Relaxed structures: RuAl(110) on Al2O3(11−20) (corundum structure)

The metal film is strained to fit the substrate, and the learned potential PET-MAD placed it. DFT then relaxed the substrate's upper half and the film's two nearest planes, with the rest of the film rigid.

The substrate's slab alone (64 Al and 96 O atoms), relaxed in r2SCAN+rVV10:
160
Lattice="0.5206 5.094 0 -27.4227 5.094 0 0 0 27.9714" pbc="T T F"
O -22.185 5.091 5.5
O -15.199 5.091 5.5
O -8.213 5.091 5.5
O -1.228 5.091 5.5
O -4.003 1.808 5.752
O -12.941 3.285 5.753
O -5.955 3.285 5.753
O -24.44 6.902 5.752
O -17.454 6.902 5.752
O -10.468 6.902 5.752
O -26.392 8.379 5.753
O -19.406 8.379 5.753
Al -2.392 1.327 6.387
Al -14.554 3.762 6.388
Al -7.568 3.762 6.388
Al -0.582 3.762 6.388
Al -22.829 6.421 6.387
Al -15.843 6.421 6.387
Al -8.857 6.421 6.387
Al -21.019 8.856 6.388
Al -5.741 1.606 6.475
Al -18.189 3.486 6.476
Al -11.204 3.486 6.476
Al -4.218 3.486 6.476
Al -26.178 6.7 6.475
Al -19.192 6.7 6.475
Al -12.206 6.7 6.475
Al -24.655 8.58 6.476
O -7.503 1.777 7.044
O -0.517 1.777 7.044
O -16.429 3.316 7.046
O -9.443 3.316 7.046
O -2.457 3.316 7.046
O -20.954 6.871 7.044
O -13.968 6.871 7.044
O -22.894 8.41 7.046
O -25.677 5.094 7.277
O -18.691 5.094 7.277
O -11.705 5.094 7.277
O -4.719 5.094 7.277
O -11.966 2.546 7.971
O -4.98 2.546 7.971
O -25.417 7.64 7.971
O -18.431 7.641 7.971
O -2.744 0.761 8.097
O -21.187 4.333 8.097
O -14.201 4.333 8.097
O -7.215 4.333 8.097
O -0.229 4.333 8.097
O -23.18 5.855 8.097
O -16.195 5.855 8.097
O -9.209 5.855 8.097
Al -4.406 1.021 8.821
Al -0.939 1.064 8.76
Al -16.006 4.03 8.76
Al -9.02 4.03 8.76
Al -2.034 4.03 8.76
Al -19.524 4.073 8.82
Al -12.539 4.073 8.82
Al -5.553 4.073 8.82
Al -24.843 6.115 8.821
Al -17.857 6.115 8.821
Al -10.871 6.115 8.821
Al -21.376 6.158 8.76
Al -14.39 6.158 8.76
Al -7.404 6.158 8.76
Al -22.471 9.124 8.76
Al -25.99 9.167 8.82
O -17.7 4.313 9.521
O -10.714 4.314 9.521
O -3.728 4.313 9.521
O -26.667 5.875 9.521
O -19.681 5.875 9.521
O -12.695 5.875 9.521
O -5.709 5.874 9.521
O -24.165 9.408 9.521
O -8.472 2.547 9.713
O -1.486 2.547 9.713
O -21.923 7.641 9.713
O -14.937 7.641 9.713
O -22.183 5.094 10.282
O -15.198 5.094 10.282
O -8.212 5.094 10.282
O -1.226 5.094 10.282
O -3.99 1.76 10.479
O -12.955 3.334 10.479
O -5.969 3.334 10.479
O -24.427 6.854 10.479
O -17.441 6.854 10.479
O -10.455 6.854 10.479
O -26.406 8.428 10.479
O -19.42 8.428 10.479
Al -5.813 1.524 11.158
Al -2.293 1.482 11.224
Al -18.117 3.57 11.157
Al -14.652 3.611 11.224
Al -11.131 3.57 11.157
Al -7.666 3.611 11.224
Al -4.145 3.57 11.157
Al -0.68 3.611 11.224
Al -26.25 6.618 11.158
Al -22.73 6.576 11.224
Al -19.264 6.618 11.158
Al -15.744 6.576 11.224
Al -12.278 6.618 11.158
Al -8.758 6.576 11.224
Al -24.582 8.664 11.157
Al -21.117 8.705 11.224
O -7.477 1.785 11.88
O -0.491 1.785 11.88
O -16.454 3.308 11.88
O -9.468 3.308 11.88
O -2.482 3.308 11.88
O -20.928 6.879 11.88
O -13.942 6.879 11.88
O -22.919 8.402 11.88
O -25.677 5.094 12.009
O -18.691 5.094 12.009
O -11.705 5.094 12.009
O -4.719 5.094 12.009
O -11.965 2.546 12.713
O -4.979 2.546 12.713
O -25.416 7.64 12.713
O -18.43 7.64 12.713
O -2.716 0.769 12.938
O -21.215 4.324 12.94
O -14.229 4.324 12.94
O -7.243 4.324 12.94
O -0.257 4.324 12.94
O -23.153 5.863 12.938
O -16.167 5.863 12.938
O -9.181 5.863 12.938
Al -4.478 0.941 13.506
Al -19.452 4.152 13.507
Al -12.466 4.152 13.507
Al -5.481 4.152 13.507
Al -24.914 6.035 13.506
Al -17.928 6.035 13.506
Al -10.943 6.034 13.506
Al -25.918 9.246 13.507
Al -0.842 1.214 13.594
Al -16.102 3.877 13.595
Al -9.116 3.877 13.595
Al -2.13 3.877 13.595
Al -21.279 6.308 13.594
Al -14.293 6.308 13.594
Al -7.307 6.308 13.594
Al -22.567 8.971 13.595
O -17.713 4.358 14.23
O -10.727 4.358 14.23
O -3.741 4.358 14.23
O -26.654 5.829 14.23
O -19.668 5.829 14.23
O -12.682 5.828 14.23
O -5.696 5.829 14.23
O -24.178 9.452 14.23
O -8.472 2.545 14.48
O -1.486 2.545 14.48
O -21.923 7.639 14.48
O -14.937 7.639 14.48

The strained film alone (44 Al and 44 Ru atoms), relaxed in r2SCAN+rVV10:
88
Lattice="0.5206 5.094 0 -27.4227 5.094 0 0 0 27.9714" pbc="T T F"
Al -1.898 1.047 16.815
Al -9.424 1.973 16.815
Ru -4.32 2.204 16.802
Ru -11.846 3.13 16.802
Al -6.742 3.362 16.815
Ru -1.638 3.593 16.802
Ru -19.372 4.057 16.802
Al -14.268 4.288 16.815
Ru -9.164 4.52 16.802
Al -4.06 4.751 16.815
Al -21.794 5.214 16.815
Ru -16.69 5.446 16.802
Al -11.586 5.678 16.815
Ru -6.482 5.909 16.802
Ru -24.216 6.372 16.802
Al -19.112 6.604 16.815
Ru -14.008 6.835 16.802
Al -26.638 7.53 16.815
Ru -21.534 7.761 16.802
Al -16.43 7.993 16.815
Al -23.956 8.919 16.815
Ru -26.378 10.077 16.802
Al -5.661 1.509 18.871
Ru -0.557 1.74 18.874
Ru -8.083 2.666 18.874
Al -2.978 2.898 18.871
Ru -15.609 3.593 18.874
Al -10.505 3.824 18.871
Ru -5.401 4.056 18.874
Al -0.296 4.287 18.871
Ru -23.135 4.519 18.874
Al -18.031 4.75 18.871
Ru -12.927 4.982 18.874
Al -7.822 5.213 18.871
Ru -2.718 5.445 18.874
Al -25.557 5.676 18.871
Ru -20.453 5.908 18.874
Al -15.349 6.14 18.871
Ru -10.244 6.371 18.874
Al -22.875 7.066 18.871
Ru -17.771 7.297 18.874
Al -12.666 7.529 18.871
Ru -25.297 8.223 18.874
Al -20.193 8.455 18.871
Al -1.898 1.046 20.936
Al -9.424 1.972 20.936
Ru -4.32 2.204 20.936
Ru -11.846 3.13 20.936
Al -6.742 3.361 20.936
Ru -1.638 3.593 20.936
Ru -19.372 4.056 20.936
Al -14.268 4.287 20.936
Ru -9.164 4.519 20.936
Al -4.06 4.751 20.936
Al -21.794 5.214 20.936
Ru -16.69 5.445 20.936
Al -11.586 5.677 20.936
Ru -6.482 5.908 20.936
Ru -24.216 6.371 20.936
Al -19.112 6.603 20.936
Ru -14.008 6.834 20.936
Al -26.638 7.529 20.936
Ru -21.534 7.761 20.936
Al -16.43 7.992 20.936
Al -23.956 8.918 20.936
Ru -26.378 10.076 20.936
Al -5.661 1.509 23.041
Ru -0.557 1.74 23.041
Ru -8.083 2.667 23.041
Al -2.979 2.898 23.041
Ru -15.609 3.593 23.041
Al -10.505 3.824 23.041
Ru -5.401 4.056 23.041
Al -0.296 4.287 23.041
Ru -23.136 4.519 23.041
Al -18.031 4.751 23.041
Ru -12.927 4.982 23.041
Al -7.823 5.214 23.041
Ru -2.718 5.445 23.041
Al -25.558 5.677 23.041
Ru -20.453 5.908 23.041
Al -15.349 6.14 23.041
Ru -10.245 6.371 23.041
Al -22.875 7.066 23.041
Ru -17.771 7.298 23.041
Al -12.667 7.529 23.041
Ru -25.297 8.224 23.041
Al -20.193 8.455 23.041
